Relaxed structures: P-3m1 Sm2O2S(0001) on F-43m GaAs(111)A

4 cells of Sm2O2S(0001) on 4 of GaAs(111)A, with [2-1-10] along [10-1]; the film is strained by +2.6% and +2.6% in the plane and −1.7% along its normal. The learned potential PET-MAD placed the film on the substrate, for up to three pairs of terminations. DFT then relaxed up to 6 Å on each side of the interface, with the rest of the substrate held and the rest of the film rigid, and the same atoms of each slab alone.

The interface (28 As, 28 Ga, 24 O, 12 S and 24 Sm atoms), relaxed in r2SCAN+rVV10:
116
Lattice="7.9899 0 0 3.9949 6.9194 0 0 0 56" pbc="T T F"
Ga 7.988 0.003 7.545
As 3.997 2.302 8.41
As 7.989 2.205 8.835
As 5.909 5.815 8.824
As 10.079 5.814 8.831
Ga 3.997 0.145 9.492
Ga 2.13 3.381 9.487
Ga 5.86 3.387 9.492
Ga 4.004 6.919 10.053
As 5.996 3.461 12.021
As 9.984 3.462 12.017
As 7.991 6.913 12.02
As 3.994 6.918 12.356
Ga 1.998 1.153 12.909
Ga 5.992 1.153 12.909
Ga 3.995 4.613 12.909
Ga 7.99 4.613 12.909
As 1.998 1.153 15.355
As 5.992 1.153 15.355
As 3.995 4.613 15.355
As 7.99 4.613 15.355
Ga 3.995 2.307 16.171
Ga 7.99 2.307 16.171
Ga 5.992 5.766 16.171
Ga 9.987 5.766 16.171
As 3.995 2.307 18.617
As 7.99 2.307 18.617
As 5.992 5.766 18.617
As 9.987 5.766 18.617
Ga 0 0 19.433
Ga 3.995 0 19.433
Ga 1.998 3.46 19.433
Ga 5.992 3.46 19.433
As 0 0 21.879
As 3.995 0 21.879
As 1.998 3.46 21.879
As 5.992 3.46 21.879
Ga 1.998 1.153 22.695
Ga 5.992 1.153 22.695
Ga 3.995 4.613 22.695
Ga 7.99 4.613 22.695
As 1.988 1.147 25.135
As 6.011 1.151 25.135
As 4.003 4.629 25.135
As 8.002 4.619 25.16
Ga 3.999 2.308 25.869
Ga 7.995 2.313 25.978
Ga 6.002 5.766 25.979
Ga 10 5.772 25.986
As 3.993 2.304 28.322
As 7.988 2.064 28.415
As 5.783 5.882 28.415
As 10.255 5.919 28.422
Ga 6.107 3.523 28.88
Ga 9.878 3.543 28.877
Ga 8.009 6.78 28.877
O 4.01 0.018 30.861
O 2.023 3.46 30.861
O 5.989 3.455 30.862
O 0.017 0.007 31.181
Sm 8.002 2.242 31.434
Sm 4.005 2.31 31.414
Sm 5.944 5.805 31.434
Sm 10.063 5.807 31.436
S 2.048 1.18 33.284
S 5.966 1.18 33.285
S 4.007 4.573 33.285
S 8.002 4.617 33.261
Sm 0.011 0.003 35.124
Sm 4.006 0.002 35.124
Sm 2.007 3.463 35.124
Sm 6.004 3.463 35.124
O 4.006 2.31 35.71
O 8.001 2.31 35.71
O 6.004 5.77 35.71
O 9.999 5.77 35.71
O 0.012 0.004 37.405
O 4.006 0.004 37.405
O 2.009 3.463 37.405
O 6.004 3.463 37.405
Sm 4.007 2.311 37.993
Sm 8.002 2.311 37.993
Sm 6.004 5.77 37.993
Sm 9.999 5.77 37.993
S 2.009 1.157 39.859
S 6.004 1.157 39.859
S 4.006 4.617 39.859
S 8.001 4.617 39.859
Sm 0.012 0.004 41.725
Sm 4.007 0.004 41.725
Sm 2.009 3.463 41.725
Sm 6.004 3.463 41.725
O 4.006 2.31 42.313
O 8.001 2.31 42.313
O 6.004 5.77 42.313
O 9.999 5.77 42.313
O 0.012 0.004 44.008
O 4.006 0.004 44.008
O 2.009 3.463 44.008
O 6.004 3.463 44.008
Sm 4.001 2.313 44.532
Sm 7.996 2.313 44.532
Sm 5.999 5.773 44.532
Sm 9.994 5.773 44.532
S 2.006 1.156 46.343
S 6.001 1.156 46.343
S 4.003 4.616 46.343
S 7.998 4.616 46.343
Sm 0.01 0.007 48.164
Sm 4.005 0.007 48.164
Sm 2.007 3.466 48.164
Sm 6.002 3.466 48.164
O 4.005 2.312 48.688
O 8 2.312 48.688
O 6.002 5.772 48.688
O 9.997 5.772 48.688

The strained slab of P-3m1 Sm2O2S(0001) alone (24 O, 12 S and 24 Sm atoms), relaxed in r2SCAN+rVV10:
60
Lattice="7.9899 0 0 3.9949 6.9194 0 0 0 30.72" pbc="T T F"
O 2 3.453 6.375
O 5.995 3.453 6.375
O 3.997 6.913 6.375
O 7.992 6.913 6.375
Sm 3.998 2.301 6.926
Sm 7.993 2.301 6.926
Sm 5.996 5.76 6.926
Sm 9.991 5.76 6.926
S 2 1.147 8.782
S 5.995 1.147 8.782
S 3.997 4.607 8.782
S 7.992 4.607 8.782
Sm 2 3.453 10.628
Sm 5.994 3.453 10.628
Sm 3.997 6.913 10.628
Sm 7.992 6.913 10.628
O 3.998 2.3 11.211
O 7.993 2.3 11.211
O 5.995 5.76 11.211
O 9.99 5.76 11.211
O 2 3.453 12.907
O 5.995 3.453 12.907
O 3.998 6.913 12.907
O 7.993 6.913 12.907
Sm 3.998 2.301 13.495
Sm 7.993 2.301 13.495
Sm 5.996 5.761 13.495
Sm 9.99 5.761 13.495
S 2 1.147 15.361
S 5.995 1.147 15.361
S 3.998 4.607 15.361
S 7.993 4.607 15.361
Sm 2.001 3.454 17.227
Sm 5.995 3.454 17.227
Sm 3.998 6.913 17.227
Sm 7.993 6.913 17.227
O 3.998 2.3 17.815
O 7.993 2.3 17.815
O 5.995 5.76 17.815
O 9.99 5.76 17.815
O 2 3.453 19.51
O 5.995 3.453 19.51
O 3.998 6.913 19.51
O 7.993 6.913 19.51
Sm 3.993 2.303 20.034
Sm 7.988 2.303 20.034
Sm 5.99 5.763 20.034
Sm 9.985 5.763 20.034
S 1.997 1.147 21.845
S 5.992 1.147 21.845
S 3.995 4.606 21.845
S 7.989 4.606 21.845
Sm 1.999 3.457 23.666
Sm 5.994 3.457 23.666
Sm 3.996 6.916 23.666
Sm 7.991 6.916 23.666
O 3.996 2.302 24.19
O 7.991 2.302 24.19
O 5.994 5.762 24.19
O 9.989 5.762 24.19

The interface (28 As, 28 Ga, 24 O, 12 S and 24 Sm atoms), relaxed in r2SCAN+rVV10:
116
Lattice="7.9899 0 0 3.9949 6.9194 0 0 0 56" pbc="T T F"
As 4.051 2.331 7.248
As 7.944 2.33 7.25
As 5.997 5.704 7.245
Ga 0.418 0.232 8.346
Ga 3.59 0.231 8.344
Ga 2.004 2.982 8.344
Ga 5.997 3.459 8.325
As 5.994 3.458 10.779
As 9.989 3.481 10.753
As 8.008 6.909 10.756
As 11.969 6.908 10.756
Ga 1.998 1.155 11.581
Ga 5.993 1.17 11.577
Ga 4.011 4.605 11.578
Ga 7.975 4.605 11.577
As 1.998 1.153 14.035
As 5.992 1.153 14.035
As 3.995 4.613 14.035
As 7.99 4.613 14.035
Ga 3.995 2.307 14.85
Ga 7.99 2.307 14.85
Ga 5.992 5.766 14.85
Ga 9.987 5.766 14.85
As 3.995 2.307 17.296
As 7.99 2.307 17.296
As 5.992 5.766 17.296
As 9.987 5.766 17.296
Ga 0 0 18.112
Ga 3.995 0 18.112
Ga 1.998 3.46 18.112
Ga 5.992 3.46 18.112
As 0 0 20.558
As 3.995 0 20.558
As 1.998 3.46 20.558
As 5.992 3.46 20.558
Ga 1.998 1.153 21.374
Ga 5.992 1.153 21.374
Ga 3.995 4.613 21.374
Ga 7.99 4.613 21.374
As 1.998 1.153 23.82
As 5.992 1.153 23.82
As 3.995 4.613 23.82
As 7.99 4.613 23.82
Ga 7.979 2.313 24.53
Ga 4 2.311 24.644
Ga 5.991 5.76 24.655
Ga 10.005 5.755 24.743
As 7.709 2.477 26.889
As 4.083 2.349 27.105
As 5.968 5.693 27.123
As 10.125 5.685 27.341
Ga 8.031 6.89 27.405
Ga 0.183 0.268 27.785
Ga 1.885 3.153 27.769
Ga 5.961 3.491 28.511
As 8.863 1.799 29.687
O 1.944 1.155 31.092
O 3.756 4.736 31.223
O 5.758 1.144 31.277
O 7.86 4.795 31.286
Sm 5.883 3.524 31.639
Sm 7.705 0.027 31.793
Sm 3.877 0.056 31.847
Sm 9.819 3.674 31.804
S 3.803 2.409 33.62
S 7.821 2.385 33.589
S 5.792 5.85 33.621
S 9.816 5.847 33.676
Sm 1.815 1.237 35.465
Sm 5.81 1.249 35.477
Sm 3.822 4.693 35.476
Sm 7.798 4.693 35.477
O 3.812 0.085 36.058
O 7.807 0.085 36.058
O 5.81 3.544 36.058
O 9.805 3.544 36.058
O 1.815 1.238 37.753
O 5.81 1.238 37.753
O 3.813 4.698 37.753
O 7.808 4.698 37.753
Sm 3.813 0.085 38.342
Sm 7.808 0.085 38.342
Sm 5.81 3.545 38.342
Sm 9.805 3.545 38.342
S 3.813 2.391 40.208
S 7.808 2.391 40.208
S 5.81 5.851 40.208
S 9.805 5.851 40.208
Sm 1.815 1.238 42.074
Sm 5.81 1.238 42.074
Sm 3.813 4.698 42.074
Sm 7.808 4.698 42.074
O 3.812 0.085 42.662
O 7.807 0.085 42.662
O 5.81 3.544 42.662
O 9.805 3.544 42.662
O 1.815 1.238 44.357
O 5.81 1.238 44.357
O 3.813 4.698 44.357
O 7.808 4.698 44.357
Sm 3.807 0.088 44.88
Sm 7.802 0.088 44.88
Sm 5.805 3.548 44.88
Sm 9.8 3.548 44.88
S 3.809 2.391 46.692
S 7.804 2.391 46.692
S 5.807 5.85 46.692
S 9.802 5.85 46.692
Sm 1.813 1.241 48.512
Sm 5.808 1.241 48.512
Sm 3.811 4.701 48.512
Sm 7.806 4.701 48.512
O 3.811 0.087 49.037
O 7.806 0.087 49.037
O 5.809 3.546 49.037
O 9.804 3.546 49.037
